Relaxed structures from a DFT study of interstitial H in amorphous In-Ga oxide (In:Ga = 3:1)

They can include metastable forms and reference structures, such as a clean host or a free molecule. Learned potentials proposed many of the starting structures, and made any amorphous part.

A periodic cell (Ga18HIn54O108, charge -1), relaxed in r2SCAN:
181
Lattice="13.2457 0 0 0 13.2457 0 0 0 13.2457" pbc="T T T"
O 5.587 11.834 0.005
O 10.069 4.935 0.131
O 8.25 6.992 0.118
In 13.053 11.371 0.242
Ga 7.219 8.517 0.32
O 1.874 11.321 0.266
O 3.477 0.216 0.448
O 6.462 1.263 0.357
In 12.121 5.028 0.597
In 12.884 1.697 0.678
O 11.419 10.068 0.771
O 3.474 6.189 0.909
O 6.457 3.866 1.031
O 3.655 3.256 1.139
In 8.132 5.167 1.053
O 11.909 13.109 1.078
In 9.775 0.394 1.209
O 9.033 2.426 1.382
O 0.995 5.146 1.468
In 5.249 13.119 1.626
In 12.205 8.248 1.758
In 9.271 10.208 1.846
Ga 7.205 2.338 1.929
O 1.018 8.507 1.947
O 4.005 8.831 1.904
O 8.533 12.18 1.922
O 1.2 1.181 1.952
O 12.226 3.358 1.97
In 2.143 12.5 1.973
In 4.761 4.901 2.087
O 7.352 9.111 2.059
O 11.77 6.248 2.299
O 6.578 6.059 2.53
O 0.3 11.472 2.529
In 2.025 6.812 2.569
In 2.899 2.235 2.755
O 10.257 8.446 2.778
O 9.348 4.935 2.9
O 6.471 0.978 2.964
Ga 4.497 10.137 3.031
O 5.627 11.567 3.032
O 3.646 0.36 3.146
O 10.549 0.944 3.231
In 10.408 3.044 3.2
Ga 0.22 4.297 3.176
In 11.995 12.642 3.268
Ga 10.268 6.545 3.369
O 2.927 11.082 3.528
O 3.608 5.944 3.634
In 6.758 7.945 3.607
O 10.619 11.051 3.553
O 7.248 3.231 3.68
O 4.415 3.405 3.72
In 1.099 9.906 3.732
In 7.39 12.482 3.78
O 1.616 3.244 3.986
O 0.809 5.822 4.063
O 12.577 8.694 4.109
In 7.589 5.137 4.246
O 8.593 7.082 4.314
Ga 10.928 9.419 4.323
O 12.365 3.401 4.439
H 9.111 10.926 4.408
O 5.151 9.085 4.454
O 8.173 10.633 4.534
In 5.737 2.18 4.785
O 2.025 8.357 4.84
O 12.593 0.215 5.095
O 11.102 6.218 5.11
In 3.917 7.426 5.113
In 3.612 12.648 5.051
O 8.536 0.212 5.229
In 3.023 4.356 5.183
O 5.977 6.621 5.246
O 9.856 3.044 5.295
O 5.625 0.136 5.49
In 0.509 1.959 5.46
In 0.048 7.06 5.488
O 0.826 10.886 5.683
O 2.36 0.916 5.804
In 10.465 0.926 5.806
O 10.065 9.097 5.88
In 11.559 4.232 6.107
O 8.125 5.345 6.333
O 2.813 6.045 6.338
In 9.55 7.067 6.281
O 4.377 3.236 6.41
O 6.838 2.554 6.595
In 8.206 9.998 6.602
O 3.526 11.17 6.564
O 1.567 3.363 6.777
In 1.923 9.471 6.79
In 5.31 9.999 6.752
In 7.31 0.374 6.868
O 12.069 2.13 6.901
Ga 6.723 6.472 6.929
In 12.991 12.136 6.908
O 10.915 12.338 6.866
O 0.139 8.377 7.045
In 8.694 3.417 7.099
O 12.96 5.518 7.129
O 3.873 8.425 7.078
O 7.767 7.928 7.414
In 3.004 1.992 7.589
O 9.299 1.48 7.75
Ga 5.795 3.674 7.763
O 8.126 11.752 7.798
O 10.462 4.276 7.899
O 5.505 5.568 7.926
Ga 0.964 4.484 8.105
In 3.631 6.559 8.165
O 10.363 7.262 8.181
In 11.815 8.877 8.318
Ga 10.001 11.731 8.331
O 1.121 12.916 8.276
O 9.881 9.889 8.424
O 4.012 0.466 8.504
In 3.055 11.938 8.559
O 12.53 10.804 8.668
O 6.672 0.38 8.821
In 11.21 2.377 8.818
O 7.495 3.892 8.804
O 4.756 2.863 9.006
In 11.57 5.758 9.047
O 2.188 9.86 9.015
O 4.831 10.571 8.962
O 2.352 5.218 9.11
O 12.832 4.041 9.351
In 8.754 8.277 9.393
O 1.9 2.456 9.565
In 6.579 11.578 9.561
O 12.638 7.444 9.708
O 10.07 12.951 9.685
O 4.387 7.6 9.832
In 8.448 1.062 9.863
Ga 5.158 1.159 9.877
Ga 3.797 9.334 9.937
In 0.953 0.639 10.221
Ga 8.461 4.622 10.193
O 7.785 6.543 10.228
O 12.206 1.299 10.259
O 9.615 2.768 10.254
In 3.482 3.875 10.346
O 7.611 9.858 10.268
In 0.603 10.837 10.26
O 10.172 5.354 10.558
O 2.249 12.195 10.603
O 5.102 12.726 10.847
O 6.784 1.58 11.027
In 5.893 6.694 11.015
O 10.045 8.5 11.072
In 0.286 3.461 11.215
O 7.811 12.368 11.247
Ga 11.148 13.03 11.207
O 4.311 2.15 11.436
O 5.095 4.85 11.362
O 12.867 12.35 11.547
In 0.157 7.485 11.591
Ga 8.658 10.738 11.553
O 3.596 9.765 11.694
O 10.446 11.171 11.662
O 13.055 9.612 11.757
O 2.236 4.026 12.042
O 7.977 4.12 11.971
O 0.054 5.438 12.145
In 9.88 6.694 12.112
O 0.984 1.609 12.227
Ga 11.181 9.494 12.176
Ga 6.426 13.19 12.202
In 6.094 3.148 12.258
O 2.07 7.236 12.299
In 3.617 11.811 12.253
O 10.074 0.834 12.407
In 9.864 3.008 12.351
O 11.972 3.098 12.617
O 5.723 7.974 12.653
In 2.887 2.058 12.906
O 11.687 7.596 12.966
Ga 2.007 5.513 13.105
O 8.482 9.817 13.124
In 3.671 8.278 13.225

A periodic cell (Ga18HIn54O108, charge -1), relaxed in HSE06:
181
Lattice="13.2457 0 0 0 13.2457 0 0 0 13.2457" pbc="T T T"
O 5.547 11.852 0.01
O 10.079 4.918 0.119
O 8.256 6.956 0.116
O 6.441 1.267 0.34
Ga 7.228 8.481 0.313
O 1.842 11.354 0.269
In 13.031 11.397 0.256
O 3.458 0.226 0.447
In 12.117 5.025 0.624
In 12.895 1.704 0.672
O 11.444 10.067 0.767
O 3.472 6.194 0.924
O 6.461 3.868 1.009
In 8.147 5.14 1.051
O 11.926 13.128 1.087
In 9.791 0.405 1.199
O 3.628 3.262 1.154
O 9.021 2.42 1.388
O 0.996 5.145 1.49
In 5.225 13.132 1.623
In 12.186 8.266 1.764
O 4.001 8.899 1.844
O 1.205 1.197 1.938
Ga 7.197 2.342 1.914
In 9.227 10.206 1.865
O 8.554 12.192 1.908
O 12.227 3.364 1.981
O 0.986 8.497 2.009
In 2.126 12.508 1.98
In 4.748 4.896 2.091
O 7.346 9.065 2.054
O 11.737 6.278 2.284
O 6.566 6.03 2.535
In 1.995 6.798 2.581
O 0.299 11.491 2.565
In 2.888 2.239 2.763
O 10.249 8.471 2.786
O 6.457 0.989 2.946
O 9.354 4.926 2.897
Ga 4.492 10.155 3.017
O 5.623 11.588 3.026
O 3.627 0.366 3.141
O 10.555 0.949 3.201
In 10.412 3.033 3.208
Ga 0.226 4.286 3.197
In 11.985 12.65 3.283
Ga 10.256 6.552 3.375
O 2.921 11.093 3.534
O 3.586 5.948 3.632
In 6.728 7.909 3.59
O 10.614 11.069 3.558
O 7.229 3.238 3.675
O 4.407 3.403 3.724
In 7.396 12.518 3.747
In 1.086 9.915 3.762
O 1.622 3.248 4.006
O 0.768 5.834 4.069
In 7.602 5.131 4.239
O 12.547 8.722 4.165
O 8.582 7.073 4.301
Ga 10.896 9.442 4.338
O 5.128 9.059 4.409
H 9.108 10.967 4.375
O 12.37 3.393 4.451
O 8.169 10.674 4.456
In 5.74 2.194 4.789
O 2.011 8.364 4.862
In 3.616 12.66 5.046
O 12.579 0.226 5.108
O 11.086 6.227 5.12
In 3.9 7.427 5.107
O 8.544 0.204 5.232
In 3.042 4.342 5.194
O 5.972 6.63 5.248
O 9.869 3.029 5.299
O 5.623 0.162 5.484
In 0.508 1.956 5.481
In 0.016 7.069 5.49
O 0.823 10.877 5.716
O 2.362 0.919 5.799
In 10.469 0.921 5.846
O 9.959 9.13 5.859
In 11.561 4.229 6.108
O 8.135 5.343 6.315
O 2.858 6.027 6.333
In 9.543 7.095 6.281
O 4.385 3.22 6.413
In 8.077 9.989 6.494
O 6.848 2.554 6.596
O 3.529 11.192 6.565
O 1.576 3.348 6.791
In 1.901 9.462 6.812
In 5.262 9.993 6.76
In 7.312 0.365 6.856
O 12.071 2.14 6.912
Ga 6.735 6.467 6.916
In 13.006 12.133 6.938
O 10.943 12.354 6.911
In 8.702 3.416 7.096
O 12.961 5.49 7.137
O 0.148 8.338 7.072
O 3.848 8.424 7.075
O 7.775 7.923 7.411
In 3.012 1.979 7.584
O 9.298 1.48 7.746
O 8.125 11.686 7.748
Ga 5.806 3.669 7.766
O 10.471 4.263 7.894
O 5.516 5.562 7.909
Ga 0.97 4.465 8.119
In 3.649 6.547 8.157
O 10.388 7.262 8.164
Ga 9.969 11.694 8.313
O 1.143 12.958 8.264
In 11.868 8.865 8.38
O 4.02 0.464 8.502
O 9.989 9.875 8.51
In 3.049 11.951 8.558
O 12.649 10.771 8.657
O 6.699 0.341 8.808
In 11.223 2.381 8.821
O 7.515 3.908 8.791
O 4.774 2.853 9.008
In 11.564 5.745 9.035
O 2.219 9.886 9.017
O 4.855 10.574 8.951
O 2.376 5.206 9.097
O 12.841 4.037 9.381
In 8.789 8.296 9.379
O 1.915 2.46 9.559
In 6.59 11.57 9.577
O 12.638 7.4 9.737
O 10.009 12.897 9.695
In 8.454 1.062 9.85
O 4.394 7.607 9.814
Ga 5.169 1.148 9.871
Ga 3.814 9.345 9.929
In 0.95 0.662 10.207
O 12.188 1.229 10.211
O 9.635 2.747 10.242
Ga 8.454 4.652 10.186
O 7.781 6.56 10.205
In 3.497 3.866 10.34
O 7.638 9.865 10.253
In 0.628 10.849 10.295
O 10.165 5.364 10.55
O 2.242 12.219 10.604
O 5.098 12.725 10.843
O 6.786 1.569 11.002
In 5.897 6.693 10.987
O 10.032 8.489 11.102
In 0.312 3.501 11.244
Ga 11.135 13.012 11.187
O 5.124 4.844 11.324
O 7.786 12.343 11.277
O 4.322 2.16 11.442
In 0.158 7.479 11.612
Ga 8.657 10.728 11.569
O 12.852 12.338 11.56
O 13.052 9.592 11.728
O 3.607 9.775 11.686
O 10.439 11.164 11.689
O 7.996 4.098 11.948
O 2.258 4.051 12.037
In 9.898 6.686 12.12
O 0.994 1.642 12.212
In 6.115 3.145 12.232
O 0.066 5.442 12.194
Ga 11.19 9.492 12.176
Ga 6.408 13.184 12.203
In 9.888 3.005 12.32
O 2.066 7.245 12.325
In 3.599 11.817 12.26
O 10.094 0.841 12.409
O 11.989 3.097 12.616
O 5.733 7.951 12.633
In 2.899 2.068 12.904
O 11.692 7.598 12.971
Ga 2.013 5.519 13.124
O 8.468 9.806 13.14
In 3.689 8.275 13.207

A periodic cell (Ga18In54O108), relaxed in r2SCAN:
180
Lattice="13.2457 0 0 0 13.2457 0 0 0 13.2457" pbc="T T T"
O 10.074 4.946 0.13
O 8.277 7.023 0.143
O 1.911 11.3 0.232
In 13.082 11.384 0.247
O 3.519 0.208 0.433
O 6.511 1.27 0.367
Ga 7.233 8.54 0.361
In 12.133 5.017 0.59
In 12.887 1.7 0.685
O 11.446 10.081 0.719
O 3.475 6.188 0.886
O 6.479 3.869 1.042
O 3.686 3.249 1.117
In 8.139 5.185 1.057
O 11.891 13.122 1.101
In 9.738 0.389 1.306
O 9.051 2.433 1.429
O 1.006 5.123 1.454
In 5.313 13.133 1.617
In 12.229 8.248 1.711
O 4.057 8.839 1.837
In 9.332 10.254 1.805
O 1.211 1.169 1.947
O 1.043 8.505 1.919
In 2.179 12.505 1.931
Ga 7.219 2.34 1.963
O 12.228 3.357 1.984
O 8.478 12.167 2.027
In 4.768 4.901 2.068
O 7.389 9.154 2.112
O 11.782 6.26 2.275
O 6.573 6.075 2.531
In 2.018 6.785 2.525
O 0.322 11.48 2.497
In 2.901 2.247 2.731
O 10.28 8.463 2.73
O 9.352 4.96 2.907
O 6.524 0.955 3.003
Ga 4.469 10.14 2.987
O 5.626 11.543 3
O 3.676 0.379 3.118
In 10.412 3.06 3.21
Ga 0.222 4.295 3.178
O 10.555 0.953 3.312
Ga 10.281 6.57 3.344
In 12.025 12.658 3.261
O 2.925 11.098 3.492
O 10.616 11.088 3.474
O 3.598 5.93 3.613
In 6.725 7.952 3.604
O 7.247 3.259 3.697
O 4.408 3.408 3.709
In 1.115 9.909 3.7
In 7.294 12.368 3.931
O 1.612 3.235 3.978
O 0.813 5.829 4.052
O 12.599 8.709 4.072
Ga 10.969 9.483 4.223
In 7.6 5.166 4.255
O 8.597 7.123 4.294
O 5.058 9.076 4.437
O 12.366 3.411 4.452
In 5.736 2.197 4.78
O 2.019 8.366 4.843
In 3.601 12.712 5.015
O 12.61 0.205 5.104
O 11.103 6.245 5.094
In 3.887 7.388 5.09
In 3.013 4.349 5.175
O 5.984 6.665 5.242
O 9.845 3.041 5.299
O 8.587 13.211 5.295
O 5.632 0.159 5.49
In 0.504 1.972 5.471
In 0.035 7.078 5.466
O 6.987 10.669 5.561
O 0.836 10.889 5.662
O 2.355 0.939 5.822
In 10.469 0.903 5.789
O 10.128 9.137 5.783
In 11.555 4.244 6.108
In 9.545 7.121 6.237
O 2.81 6.044 6.345
O 4.391 3.262 6.404
O 8.141 5.418 6.359
In 5.253 10.023 6.508
O 3.529 11.212 6.487
O 6.856 2.564 6.578
In 8.618 10.194 6.688
O 1.564 3.392 6.771
In 1.939 9.475 6.758
In 7.338 0.374 6.88
O 12.059 2.114 6.902
Ga 6.742 6.569 6.929
In 13.005 12.137 6.886
O 10.918 12.304 6.887
O 0.154 8.393 7.038
O 3.945 8.431 7.028
In 8.7 3.438 7.094
O 12.951 5.549 7.109
O 7.698 8.132 7.357
In 3.02 2.035 7.594
O 9.288 1.478 7.722
Ga 5.819 3.692 7.754
O 10.469 4.268 7.901
O 5.554 5.593 7.899
O 8.217 11.805 7.971
Ga 0.973 4.537 8.089
O 10.335 7.295 8.146
In 3.677 6.551 8.151
In 11.863 8.868 8.344
O 1.114 12.883 8.289
O 9.949 9.917 8.44
O 4.022 0.482 8.485
Ga 10.162 11.777 8.478
In 3.077 11.963 8.503
O 5 10.533 8.725
O 12.5 10.83 8.698
O 6.674 0.423 8.811
In 11.232 2.366 8.826
O 7.511 3.87 8.81
O 2.277 9.916 8.945
O 4.772 2.88 8.995
In 11.548 5.761 9.027
O 2.378 5.235 9.098
O 12.854 4.081 9.334
In 8.736 8.282 9.381
O 1.936 2.454 9.549
In 6.627 11.596 9.552
O 12.637 7.425 9.692
O 10.2 13.098 9.712
In 8.454 1.091 9.838
O 4.449 7.618 9.784
Ga 3.921 9.371 9.818
Ga 5.169 1.167 9.865
In 0.995 0.656 10.222
Ga 8.471 4.622 10.194
O 7.777 6.542 10.181
In 0.642 10.879 10.24
O 12.29 1.419 10.321
O 9.638 2.773 10.265
In 3.493 3.88 10.342
O 7.615 9.849 10.278
O 10.167 5.381 10.55
O 2.288 12.207 10.582
O 5.138 12.698 10.802
O 6.8 1.577 11.037
In 5.911 6.698 11.021
O 10.042 8.513 11.056
In 0.265 3.436 11.199
O 7.866 12.385 11.222
Ga 11.168 13.069 11.298
O 4.332 2.14 11.424
O 5.105 4.855 11.366
Ga 8.668 10.731 11.548
In 0.183 7.479 11.566
O 3.708 9.785 11.586
O 10.461 11.175 11.6
O 12.883 12.374 11.566
O 13.088 9.612 11.694
O 2.235 4.011 12.021
O 7.984 4.128 11.971
O 0.076 5.439 12.142
In 9.896 6.711 12.117
Ga 11.22 9.507 12.121
O 1.001 1.601 12.244
In 3.664 11.809 12.23
Ga 6.47 13.202 12.181
In 6.104 3.15 12.269
O 2.101 7.236 12.257
In 9.864 3.004 12.374
O 10.078 0.837 12.487
O 11.974 3.108 12.637
O 5.757 7.973 12.666
In 2.903 2.051 12.892
O 11.711 7.617 12.927
Ga 2.014 5.505 13.074
O 8.479 9.849 13.136
In 3.693 8.289 13.16
O 5.636 11.855 13.228
